Relaxed structures from a DFT study of randomly placed B atoms on Si sites in CoSi (P213); 3.1 per 100 lattice sites, or 6% of the Si sites

They can include metastable forms, forms that only their symmetry keeps from distorting, and reference structures, such as a clean host or a free molecule. Many lattices were held, and may come from another functional. Learned potentials proposed many of the starting structures, and made any amorphous part.

A periodic cell (6 B, 96 Co and 90 Si atoms), relaxed in PBEsol with the lattice free:
192
Lattice="-0.0137 -8.7262 -8.7282 0.0133 -8.7407 8.7426 -13.0958 -0.0003 -0.0202" pbc="T T T"
Co -3.916 -8.196 -8.136
Co -8.109 -8.092 -8.102
B -5.809 -8.04 -7.296
Co -9.361 -10.258 -7.179
Co -5.012 -10.261 -7.189
Co -0.669 -10.266 -7.177
Si -10.249 -8.036 -7.235
Si -1.588 -8.001 -7.229
Co -7.123 -9.283 -5.979
Si -8.053 -11.558 -5.868
Co -11.565 -9.351 -5.908
Co -2.822 -9.354 -5.919
Si -12.459 -7.219 -5.862
Si -8.022 -7.219 -5.904
Si -3.69 -7.221 -5.909
Si -12.429 -11.556 -5.842
Si -5.045 -9.371 -5.089
Si -9.415 -5.044 -5.06
Co -5.921 -11.529 -5.01
Co -1.564 -11.548 -4.991
Si -9.437 -9.393 -5.043
Si -0.686 -9.411 -5.041
Co -10.29 -7.173 -5.016
Co -5.901 -7.17 -5.04
Co -1.648 -7.089 -4.951
Co -10.353 -11.464 -4.94
Co -8.082 -8.08 -3.758
Co -3.712 -8.073 -3.752
Co -3.675 -3.837 -3.764
Co -3.736 -12.46 -3.728
Co -12.471 -12.448 -3.737
Co -8.111 -12.442 -3.74
B -11.658 -10.182 -3.656
Si -7.229 -10.205 -3.703
Si -2.865 -10.219 -3.681
Co -12.449 -8.154 -3.747
Si -11.616 -5.873 -3.698
Si -7.203 -5.857 -3.703
Co -12.463 -3.733 -3.748
Co -8.084 -3.726 -3.741
B -2.888 -5.87 -3.584
Si -10.268 -12.379 -2.867
Si -5.869 -12.411 -2.867
Si -10.234 -8.073 -2.902
Si -5.844 -8.033 -2.894
Si -1.512 -8.038 -2.878
Co -4.916 -5.911 -2.868
Si -10.226 -3.679 -2.878
Si -5.82 -3.684 -2.883
Si -1.503 -3.712 -2.894
Co -9.371 -14.64 -2.812
Co -0.657 -14.649 -2.773
Si -1.501 -12.408 -2.841
Co -9.367 -10.277 -2.833
Co -4.995 -10.274 -2.824
Co -0.577 -10.282 -2.844
Co -9.361 -5.916 -2.833
Co -0.652 -5.927 -2.828
Co -11.555 -9.408 -1.633
Co -7.176 -9.359 -1.555
Co -11.549 -5.006 -1.563
Co -7.162 -4.993 -1.565
Co -2.817 -5.034 -1.615
Si -12.444 -15.954 -1.479
Si -8.032 -15.973 -1.483
Co -11.565 -13.731 -1.532
Co -7.171 -13.744 -1.535
Co -2.827 -13.745 -1.53
Si -12.417 -11.607 -1.516
Si -8.046 -11.598 -1.504
Si -3.677 -11.614 -1.485
Co -2.801 -9.388 -1.544
Si -12.414 -7.253 -1.531
Si -8.041 -7.229 -1.515
Si -3.655 -7.241 -1.53
Si -12.417 -2.865 -1.513
Si -8.021 -2.85 -1.502
Si -3.676 -2.863 -1.505
Si -3.739 -15.982 -1.432
Si -9.417 -13.784 -0.68
Si -5.026 -13.836 -0.669
Si -9.426 -9.417 -0.703
Si -5.041 -9.422 -0.688
Si -0.674 -9.444 -0.689
Co -10.282 -7.19 -0.654
Co -5.899 -7.179 -0.653
Si -0.688 -5.056 -0.694
Si -9.409 -5.044 -0.693
Si -5.032 -5.046 -0.713
Co -5.873 -2.756 -0.655
Si -9.406 -0.676 -0.689
B -5.119 -0.73 -0.702
Si -0.722 -0.669 -0.669
Co -10.29 -15.915 -0.628
Si -0.765 -13.787 -0.592
Co -10.286 -11.554 -0.632
Co -5.901 -11.565 -0.63
Co -1.549 -11.583 -0.571
Co -1.54 -7.197 -0.633
Co -10.275 -2.808 -0.644
Co -1.554 -2.831 -0.642
Co -5.913 -15.997 -0.534
Co -1.666 -15.87 -0.543
Co -12.496 -16.819 0.639
Co -3.684 -12.55 0.626
Co -8.082 -12.476 0.635
Co -12.46 -8.117 0.618
Co -8.093 -8.096 0.626
Co -3.722 -8.11 0.629
Co -12.462 -3.726 0.625
Co -8.086 -3.712 0.624
Co -3.725 -3.744 0.623
Si -11.63 -14.59 0.689
Si -7.205 -14.636 0.705
B -2.865 -14.502 0.694
Co -12.535 -12.464 0.651
Si -2.864 -10.277 0.705
Si -11.619 -10.249 0.67
Si -7.226 -10.238 0.679
Si -11.595 -5.864 0.673
Si -7.227 -5.857 0.674
Si -2.861 -5.873 0.674
Si -11.607 -1.487 0.684
Si -2.905 -1.495 0.655
Si -7.152 -1.427 0.669
B -1.463 -12.419 1.416
Co -4.927 -14.718 1.488
Co -9.367 -14.642 1.55
Si -10.237 -12.42 1.497
Si -5.822 -12.448 1.491
Co -9.365 -10.285 1.542
Co -4.992 -10.296 1.547
Si -10.231 -8.051 1.491
Si -5.858 -8.052 1.493
Si -1.493 -8.073 1.502
Co -9.367 -5.905 1.545
Co -4.999 -5.914 1.54
Si -10.23 -3.655 1.507
Si -5.862 -3.661 1.477
Si -1.499 -3.68 1.502
Co -0.671 -14.654 1.571
Co -0.673 -10.366 1.552
Co -0.634 -5.919 1.553
Co -2.743 -13.706 2.614
Co -11.554 -13.739 2.817
Co -7.145 -13.74 2.811
Si -3.643 -11.644 2.834
Co -11.556 -9.381 2.808
Co -7.174 -9.373 2.821
Co -2.813 -9.384 2.823
Co -11.546 -4.986 2.816
Co -7.184 -4.989 2.815
Co -2.815 -5.008 2.821
Si -12.444 -11.631 2.855
Si -8.026 -11.606 2.865
Si -12.412 -7.238 2.86
Si -8.044 -7.232 2.868
Si -3.678 -7.242 2.869
Si -3.685 -2.861 2.854
Si -4.96 -13.824 3.63
Si -0.739 -13.761 3.685
Co -10.278 -11.556 3.725
Co -5.874 -11.568 3.735
Co -1.563 -11.571 3.724
Si -9.41 -9.42 3.681
Si -5.036 -9.435 3.694
Si -0.685 -9.439 3.688
Co -10.278 -7.184 3.728
Co -5.907 -7.194 3.738
Co -1.542 -7.194 3.74
Si -0.68 -5.051 3.7
Si -9.425 -5.027 3.687
Si -5.047 -5.05 3.678
Si -11.595 -10.238 5.049
Co -12.468 -8.102 5.003
Co -8.08 -8.108 5.01
Co -3.725 -8.111 5.011
Si -2.868 -10.261 5.067
Si -7.199 -10.239 5.065
Si -11.6 -5.859 5.056
Si -7.227 -5.866 5.05
Si -2.864 -5.877 5.068
Co -9.347 -10.28 5.921
Co -0.638 -10.29 5.934
Si -5.831 -8.061 5.906
Si -10.225 -8.049 5.869
Si -1.514 -8.05 5.898
Co -5 -5.93 5.916
Co -4.982 -10.263 5.984
Co -11.55 -9.366 7.191
Co -7.103 -9.372 7.216
Co -2.832 -9.363 7.205

A periodic cell (6 B, 96 Co and 90 Si atoms), relaxed in PBEsol with the lattice free:
192
Lattice="4.376 -8.7308 4.361 13.0954 4.3565 0.0148 0.008 4.3772 13.0986" pbc="T T T"
Co 5.007 0.623 0.656
Si 10.233 2.856 0.691
Si 2.869 0.687 1.518
Si 7.248 0.676 1.544
Si 11.595 0.673 1.507
Co 3.745 -1.54 1.575
Co 8.095 2.816 1.559
Co 12.462 2.811 1.564
Co 1.542 -0.626 2.826
Co 10.266 -0.641 2.836
Co 14.652 -0.645 2.833
Co 10.274 3.722 2.827
Si 5.08 -2.854 2.893
Si 9.402 -2.848 2.921
Co 5.988 -0.643 2.889
Si 5.046 1.479 2.898
Si 9.382 1.463 2.886
Si 13.779 1.495 2.883
Si 3.702 -5.047 3.688
Si 8.028 -5.042 3.724
Co 2.821 -2.815 3.734
Co 15.931 -2.832 3.74
B 8.002 -0.754 3.682
Si 3.673 -0.682 3.719
Si 12.406 -0.694 3.698
Co 11.531 1.534 3.742
Si 8.051 3.674 3.705
Si 12.393 3.68 3.722
Co 7.217 -2.784 3.806
Co 11.549 -2.833 3.753
Co 2.809 1.516 3.812
Co 7.176 1.531 3.76
Co 9.29 0.55 4.949
Co 5.02 -8.1 4.994
Co 5.036 -3.727 5.008
Co 13.742 -3.736 5.013
Si 10.183 -1.518 5.041
Co 0.558 0.647 5.031
Co 4.928 0.633 5.048
Co 13.74 0.633 5.011
Si 10.226 -5.865 5.064
Si 5.905 -5.842 5.058
Co 9.289 -3.736 5.054
Si 5.881 -1.498 5.082
Si 14.606 -1.505 5.067
Si 1.518 -1.444 5.051
Si 5.841 2.844 5.068
Si 10.249 2.887 5.058
B 7.265 -3.612 5.824
Si 7.223 0.644 5.847
B 2.901 0.726 5.82
B 11.618 5.128 5.831
Co 3.756 -5.912 5.922
Co 8.101 -5.924 5.94
Si 2.884 -3.668 5.865
Si 11.592 -3.684 5.882
Si 15.982 -3.687 5.885
Co 8.066 -1.616 5.916
Co 12.463 -1.558 5.927
Co 3.73 -1.52 5.929
Si 11.588 0.677 5.861
Co 3.678 2.736 5.933
Co 8.115 2.801 5.915
Co 12.463 2.827 5.93
Co 5.99 -4.937 7.127
Co 1.623 -0.526 7.108
Co 10.319 3.877 7.102
Co 10.284 -5.01 7.198
Si 5.08 -2.859 7.207
Si 9.388 -2.892 7.245
Co 5.911 -0.619 7.2
Co 10.28 -0.647 7.182
Co 14.664 -0.649 7.204
Si 0.684 1.523 7.22
Si 9.427 1.497 7.212
Si 13.796 1.511 7.229
Co 5.902 3.718 7.185
Si 5.074 -7.217 7.254
Si 13.8 -2.873 7.262
Si 5.006 1.494 7.254
Si 3.701 -5.05 8.045
Si 8.047 -5.046 8.044
Si 8.055 -0.691 8.04
Si 3.67 -0.628 8.032
Si 8.07 3.716 8.008
Si 12.416 3.741 7.993
Co 11.471 5.914 8.016
Co 2.823 -2.795 8.084
Co 7.182 -2.823 8.093
Co 11.555 -2.823 8.116
Si 12.429 -0.698 8.066
Co 7.192 1.558 8.091
Co 11.552 1.567 8.083
Si 3.654 3.678 8.073
Co 15.935 -2.846 8.164
Co 2.733 1.631 8.175
Co 9.386 5.037 9.274
Co 13.738 5.014 9.345
Si 5.866 -5.891 9.433
Co 5.012 -3.744 9.356
Co 9.372 -3.749 9.385
Co 13.754 -3.732 9.398
Si 5.87 -1.5 9.416
Si 10.253 -1.507 9.431
Co 5.002 0.646 9.378
Co 9.389 0.64 9.359
Co 13.746 0.619 9.367
B 1.454 2.903 9.444
Si 5.873 2.873 9.416
Si 10.249 2.903 9.38
Si 14.605 2.89 9.401
Si 14.613 -1.573 9.486
Si 7.24 -3.696 10.229
Si 2.848 0.721 10.228
Si 7.251 0.694 10.228
Si 11.624 0.682 10.232
Si 15.974 0.674 10.232
Si 7.257 5.052 10.222
Si 11.603 5.068 10.19
Co 12.531 7.176 10.242
Si 11.639 -3.687 10.262
Co 16.806 -1.611 10.278
Co 3.739 -1.539 10.276
Co 8.108 -1.545 10.283
Co 3.736 2.82 10.288
Co 8.122 2.835 10.267
Co 12.476 2.83 10.264
Co 12.534 -1.61 10.351
Co 14.665 -0.64 11.549
Co 1.556 3.697 11.481
Co 10.289 3.745 11.539
Co 5.925 -5.005 11.555
Si 5.059 -2.874 11.601
Si 9.432 -2.87 11.601
B 13.88 -2.907 11.57
Co 5.929 -0.628 11.553
Co 10.304 -0.632 11.551
Si 5.064 1.512 11.608
Si 9.434 1.509 11.599
Si 13.794 1.496 11.598
Co 5.932 3.74 11.559
Co 14.655 3.726 11.56
Si 9.426 5.866 11.589
Si 13.806 5.863 11.573
Si 3.699 -0.676 12.411
Si 8.065 -0.675 12.421
Si 12.456 -0.71 12.419
Si 16.81 -0.724 12.407
Si 3.685 3.69 12.417
Si 8.062 3.688 12.427
Si 12.423 3.687 12.409
Si 12.435 8.041 12.406
Co 7.196 -2.812 12.461
Co 11.565 -2.808 12.461
Co 15.936 1.538 12.475
Co 2.829 1.558 12.468
Co 7.205 1.563 12.478
Co 11.563 1.552 12.471
Co 7.191 5.917 12.481
Co 11.563 5.918 12.454
Co 5.051 -3.805 13.724
Co 9.386 -3.726 13.733
Si 14.611 -1.502 13.747
Co 5.022 0.648 13.746
Co 13.748 0.639 13.742
Co 9.375 5.004 13.74
Co 13.743 5.005 13.737
Si 5.883 -1.501 13.786
Si 10.246 -1.492 13.79
Co 9.374 0.649 13.751
Si 1.51 2.88 13.777
Si 5.892 2.881 13.818
Si 10.23 2.87 13.803
Si 14.613 2.868 13.791
Si 7.25 -3.704 14.578
Co 3.756 -1.546 14.644
Co 12.481 -1.545 14.649
Si 2.886 0.698 14.604
Si 7.253 0.711 14.63
Si 11.608 0.688 14.608
Si 15.999 0.667 14.595
Co 8.108 -1.541 14.663
Co 12.473 2.823 14.656
Co 8.101 2.854 14.741
Co 5.935 -0.622 15.923
Co 10.28 -0.617 15.937
Co 14.67 -0.642 15.904
Si 5.075 -2.879 15.952
Si 9.432 -2.86 15.973
Si 13.801 1.499 15.974
Co 7.196 -2.822 16.824
Si 12.428 -0.679 16.789

A periodic cell (6 B, 96 Co and 90 Si atoms), relaxed in PBEsol with the lattice free:
192
Lattice="0.0141 -8.7345 -8.7384 0.0261 -8.7225 8.7264 -13.0892 -4.3341 -0.012" pbc="T T T"
Co -12.502 -12.438 -8.066
Si -2.845 -10.215 -8.045
B -1.436 -8.011 -7.265
Si -10.186 -12.378 -7.218
Co -5.012 -10.332 -7.187
Co -0.619 -10.263 -7.175
Co -7.069 -13.634 -6.013
Co -2.744 -9.3 -5.984
Co -11.451 -13.699 -5.896
Si -12.393 -11.579 -5.887
Si -8.028 -11.6 -5.91
Si -3.676 -11.592 -5.883
Co -7.165 -9.351 -5.927
Si -3.659 -7.235 -5.886
B -9.444 -13.77 -5.102
Si -5.018 -13.736 -5.097
Si -9.392 -9.371 -5.084
Si -5.038 -9.41 -5.052
Si -0.657 -9.381 -5.085
Co -10.203 -15.806 -5.021
Co -10.255 -11.52 -5.02
Co -5.903 -11.532 -5.026
Co -1.533 -11.527 -5.015
Co -1.542 -7.186 -5.02
Co -5.904 -7.215 -4.94
Co -12.418 -16.785 -3.756
Co -8.124 -12.503 -3.842
Co -12.43 -12.425 -3.751
Co -12.443 -8.074 -3.756
Si -7.215 -14.551 -3.744
Si -2.843 -14.584 -3.695
Si -11.537 -14.542 -3.7
Co -3.703 -12.437 -3.741
Si -11.563 -10.195 -3.717
Si -7.173 -10.192 -3.696
Si -2.853 -10.201 -3.704
Co -8.059 -8.095 -3.725
Co -3.774 -8.096 -3.732
Si -2.871 -5.881 -3.685
Si -10.192 -16.735 -2.883
Si -10.188 -12.408 -2.915
Si -5.843 -12.37 -2.896
Si -1.471 -12.403 -2.876
Si -10.202 -8.023 -2.885
B -5.772 -8.003 -2.898
Si -1.494 -8.046 -2.885
Si -1.498 -3.689 -2.87
Co -9.322 -14.615 -2.843
Co -4.971 -14.622 -2.833
Co -0.611 -14.647 -2.818
Co -9.313 -10.256 -2.835
Co -0.599 -10.272 -2.832
Co -4.977 -10.197 -2.762
Co -5.023 -5.975 -2.827
Co -0.62 -5.914 -2.829
Co -11.515 -18.064 -1.565
Co -11.513 -13.702 -1.555
Co -7.153 -13.697 -1.573
Co -2.808 -9.358 -1.563
Co -11.526 -9.338 -1.567
Co -7.013 -9.281 -1.608
Co -7.175 -4.986 -1.554
Co -2.833 -5.008 -1.557
Co -7.149 -18.077 -1.544
Si -3.648 -15.952 -1.494
Si -12.371 -15.93 -1.506
Si -8.027 -15.941 -1.501
Co -2.789 -13.723 -1.55
Si -12.385 -11.567 -1.52
Si -7.995 -11.561 -1.537
Si -3.662 -11.558 -1.505
Si -3.748 -7.301 -1.523
Si -12.399 -7.203 -1.507
Si -7.996 -7.223 -1.536
Si -3.699 -2.874 -1.478
B -5.067 -9.382 -0.795
Si -9.4 -18.12 -0.667
Si -5.019 -18.148 -0.676
Si -9.383 -13.769 -0.698
Si -5.03 -13.755 -0.701
Si -0.659 -13.794 -0.674
Co -10.24 -11.519 -0.66
Co -5.86 -11.443 -0.67
Si -9.368 -9.379 -0.716
Si -0.671 -9.413 -0.695
Co -5.9 -7.208 -0.662
Co -1.564 -7.186 -0.652
Si -5.059 -5.066 -0.674
Si -0.683 -5.052 -0.69
Si -9.401 -5.026 -0.673
Co -10.243 -15.922 -0.579
Co -5.891 -15.902 -0.638
Co -1.516 -15.948 -0.565
Co -1.52 -11.553 -0.642
Co -10.259 -7.145 -0.638
Co -5.913 -2.846 -0.559
Co -1.558 -2.827 -0.632
Co -12.42 -16.81 0.625
Co -3.697 -16.829 0.637
Co -3.709 -12.462 0.62
Co -12.432 -12.432 0.615
Co -8.06 -12.431 0.608
Si -7.169 -10.165 0.644
Si -2.877 -10.231 0.646
Co -3.777 -8.164 0.56
Co -12.441 -8.061 0.628
Co -8.074 -8.061 0.612
Co -8.073 -3.721 0.633
Si -7.199 -18.959 0.691
Si -11.547 -18.917 0.673
Co -8.125 -16.806 0.657
Si -11.566 -14.592 0.685
Si -7.221 -14.584 0.673
Si -2.838 -14.619 0.698
Si -11.566 -10.194 0.667
Si -2.881 -5.867 0.662
Si -11.58 -5.817 0.697
Si -7.189 -5.829 0.673
Co -3.799 -3.725 0.668
B -10.148 -16.715 1.443
Co -9.334 -18.957 1.538
Si -5.831 -16.768 1.496
Co -9.366 -14.691 1.533
Co -0.624 -14.709 1.541
Co -4.986 -14.633 1.544
Si -10.192 -12.39 1.475
Si -5.844 -12.384 1.47
Si -1.467 -12.419 1.49
Co -4.975 -10.265 1.537
Co -0.621 -10.276 1.538
Co -9.324 -10.241 1.523
Si -5.846 -8.051 1.457
Si -1.5 -8.052 1.472
Si -10.195 -7.988 1.499
Co -4.985 -5.912 1.538
Co -0.628 -5.915 1.537
Si -1.5 -3.669 1.496
B -5.818 -3.623 1.454
Co -9.333 -5.831 1.623
Co -11.446 -18.003 2.733
Si -12.35 -15.93 2.82
Co -11.516 -13.695 2.802
Co -7.159 -13.72 2.803
Co -2.789 -13.726 2.811
Si -12.389 -11.562 2.848
Si -8.017 -11.569 2.849
Co -2.805 -9.36 2.802
Co -11.517 -9.322 2.807
Co -7.168 -9.328 2.811
Si -3.674 -7.233 2.842
Co -2.805 -4.996 2.803
Si -8.028 -15.96 2.864
Si -3.663 -11.592 2.857
Si -12.38 -7.177 2.857
Si -8.008 -7.153 2.865
Si -0.636 -13.781 3.65
Co -10.247 -15.889 3.704
Si -9.382 -13.764 3.661
Si -5.029 -13.789 3.681
Co -10.249 -11.515 3.714
Co -5.891 -11.538 3.726
Co -1.52 -11.545 3.722
Si -9.389 -9.368 3.668
Si -5.033 -9.399 3.67
Si -0.664 -9.412 3.676
Co -5.891 -7.154 3.718
Co -1.537 -7.179 3.721
Si -0.669 -5.039 3.676
Si -11.561 -14.564 5.036
Co -3.712 -12.462 5
Co -12.436 -12.427 4.992
Co -8.066 -12.445 4.99
Si -11.573 -10.195 5.04
Si -7.208 -10.205 5.047
Si -2.847 -10.226 5.047
Co -8.072 -8.06 4.99
Co -3.712 -8.084 4.999
Si -7.196 -14.605 5.052
Co -9.333 -14.611 5.908
Si -10.201 -12.38 5.858
Si -5.835 -12.407 5.867
Co -4.984 -10.27 5.919
Co -0.611 -10.272 5.92
Co -9.34 -10.244 5.915
Si -5.848 -8.02 5.862
Si -1.483 -8.04 5.875
Co -11.524 -13.693 7.186
Si -12.401 -11.566 7.248
Si -8.013 -11.57 7.235
Co -2.803 -9.357 7.186
Co -10.26 -11.527 8.1
Si -0.682 -9.408 8.083

A periodic cell (96 Co and 96 Si atoms), relaxed in PBEsol with the lattice free:
192
Lattice="0.0004 -8.7736 -8.7737 0.0001 -8.7737 8.7738 -13.1617 0.0003 0.0003" pbc="T T T"
Co -12.524 -8.136 -8.136
Co -8.136 -8.136 -8.136
Co -3.75 -8.136 -8.136
Si -10.28 -8.086 -7.268
Si -5.893 -8.085 -7.268
Si -1.505 -8.085 -7.268
Co -11.605 -9.411 -5.943
Co -7.218 -9.411 -5.943
Co -2.831 -9.411 -5.943
Si -12.474 -7.267 -5.892
Si -8.087 -7.268 -5.892
Si -3.699 -7.268 -5.892
Si -9.462 -9.461 -5.075
Si -5.075 -9.462 -5.075
Si -0.688 -9.462 -5.075
Si -9.462 -5.075 -5.075
Si -5.075 -5.075 -5.075
Si -0.688 -5.075 -5.075
Co -10.33 -11.604 -5.024
Co -5.943 -11.604 -5.024
Co -1.556 -11.605 -5.024
Co -10.33 -7.217 -5.024
Co -5.943 -7.217 -5.024
Co -1.556 -7.217 -5.024
Co -12.524 -12.522 -3.749
Co -8.137 -12.523 -3.749
Co -3.749 -12.523 -3.749
Si -11.656 -10.279 -3.699
Si -7.268 -10.279 -3.699
Si -2.881 -10.279 -3.699
Co -12.524 -8.136 -3.749
Co -8.137 -8.136 -3.749
Co -3.749 -8.136 -3.749
Si -11.655 -5.892 -3.699
Si -7.268 -5.892 -3.699
Si -2.881 -5.892 -3.699
Co -12.524 -3.749 -3.749
Co -8.137 -3.749 -3.749
Co -3.75 -3.749 -3.749
Si -10.28 -12.472 -2.881
Si -5.892 -12.472 -2.881
Si -1.505 -12.472 -2.881
Si -10.28 -8.086 -2.881
Si -5.893 -8.086 -2.881
Si -1.505 -8.086 -2.881
Si -10.28 -3.699 -2.881
Si -5.893 -3.699 -2.881
Si -1.505 -3.699 -2.881
Co -9.412 -10.329 -2.831
Co -5.024 -10.329 -2.831
Co -0.637 -10.329 -2.831
Co -9.412 -5.943 -2.831
Co -5.025 -5.943 -2.831
Co -0.637 -5.943 -2.831
Co -11.605 -13.797 -1.556
Co -7.218 -13.798 -1.556
Co -2.831 -13.798 -1.556
Co -11.606 -9.411 -1.556
Co -7.218 -9.411 -1.556
Co -2.831 -9.411 -1.556
Co -11.605 -5.024 -1.556
Co -7.218 -5.024 -1.556
Co -2.831 -5.024 -1.556
Si -12.474 -11.654 -1.505
Si -8.087 -11.655 -1.505
Si -3.699 -11.655 -1.505
Si -12.474 -7.267 -1.505
Si -8.087 -7.268 -1.505
Si -3.699 -7.268 -1.505
Si -12.474 -2.881 -1.505
Si -8.087 -2.881 -1.505
Si -3.699 -2.881 -1.505
Si -9.462 -13.848 -0.688
Si -5.075 -13.848 -0.688
Si -0.688 -13.848 -0.688
Si -9.462 -9.462 -0.688
Si -5.075 -9.462 -0.688
Si -0.688 -9.462 -0.688
Si -9.462 -5.075 -0.688
Si -5.075 -5.075 -0.688
Si -0.688 -5.075 -0.688
Si -9.463 -0.688 -0.688
Si -5.075 -0.688 -0.688
Si -0.688 -0.688 -0.688
Co -10.33 -15.991 -0.637
Co -5.943 -15.991 -0.637
Co -1.556 -15.991 -0.637
Co -10.33 -11.604 -0.637
Co -5.943 -11.604 -0.637
Co -1.556 -11.604 -0.637
Co -10.33 -7.217 -0.637
Co -5.943 -7.218 -0.637
Co -1.556 -7.218 -0.637
Co -10.33 -2.831 -0.637
Co -5.943 -2.831 -0.637
Co -1.556 -2.831 -0.637
Co -12.524 -12.523 0.638
Co -8.137 -12.523 0.638
Co -3.749 -12.523 0.638
Co -12.524 -8.136 0.638
Co -8.137 -8.136 0.638
Co -3.749 -8.136 0.638
Co -12.524 -3.749 0.638
Co -8.137 -3.749 0.638
Co -3.75 -3.749 0.638
Si -11.655 -14.666 0.688
Si -7.268 -14.666 0.688
Si -2.881 -14.666 0.688
Si -11.655 -10.279 0.688
Si -7.268 -10.279 0.688
Si -2.881 -10.279 0.688
Si -11.656 -5.892 0.688
Si -7.268 -5.892 0.688
Si -2.881 -5.892 0.688
Si -11.656 -1.505 0.688
Si -7.269 -1.505 0.688
Si -2.881 -1.506 0.688
Si -10.28 -12.473 1.506
Si -5.893 -12.473 1.506
Si -1.505 -12.473 1.506
Si -10.28 -8.086 1.506
Si -5.892 -8.086 1.506
Si -1.506 -8.086 1.506
Si -10.28 -3.699 1.506
Si -5.893 -3.699 1.506
Si -1.506 -3.699 1.506
Co -9.411 -14.716 1.556
Co -5.024 -14.716 1.556
Co -0.637 -14.716 1.556
Co -9.412 -10.329 1.556
Co -5.024 -10.33 1.556
Co -0.637 -10.329 1.556
Co -9.412 -5.943 1.556
Co -5.025 -5.943 1.556
Co -0.637 -5.943 1.556
Co -9.412 -1.556 1.556
Co -5.025 -1.556 1.556
Co -0.638 -1.556 1.556
Co -11.605 -13.798 2.831
Co -7.218 -13.798 2.831
Co -2.831 -13.798 2.831
Co -11.606 -9.411 2.831
Co -7.218 -9.411 2.831
Co -2.831 -9.411 2.831
Co -11.606 -5.024 2.831
Co -7.218 -5.024 2.831
Co -2.831 -5.024 2.831
Si -12.474 -11.654 2.882
Si -8.086 -11.654 2.882
Si -3.699 -11.655 2.882
Si -12.474 -7.267 2.881
Si -8.087 -7.268 2.881
Si -3.699 -7.268 2.882
Si -12.474 -2.881 2.882
Si -8.087 -2.881 2.881
Si -3.7 -2.881 2.881
Co -10.33 -11.604 3.75
Co -5.943 -11.604 3.75
Co -1.556 -11.605 3.75
Si -9.462 -9.461 3.699
Si -5.075 -9.462 3.699
Si -0.688 -9.462 3.699
Co -10.33 -7.217 3.75
Co -5.943 -7.218 3.75
Co -1.556 -7.218 3.75
Si -9.463 -5.075 3.699
Si -5.075 -5.075 3.699
Si -0.688 -5.075 3.699
Co -12.524 -8.136 5.025
Co -8.137 -8.136 5.025
Co -3.749 -8.136 5.025
Si -11.655 -10.279 5.075
Si -7.268 -10.279 5.075
Si -2.881 -10.279 5.075
Si -11.656 -5.892 5.075
Si -7.269 -5.892 5.075
Si -2.881 -5.893 5.075
Co -9.412 -10.329 5.943
Co -5.024 -10.33 5.943
Co -0.637 -10.33 5.943
Si -10.28 -8.086 5.893
Si -5.893 -8.086 5.893
Si -1.505 -8.086 5.893
Co -9.412 -5.942 5.943
Co -5.025 -5.943 5.943
Co -0.637 -5.943 5.943
Co -11.606 -9.411 7.218
Co -7.218 -9.411 7.218
Co -2.831 -9.411 7.218
Si -12.474 -7.267 7.268
Si -8.087 -7.268 7.268
Si -3.7 -7.268 7.268
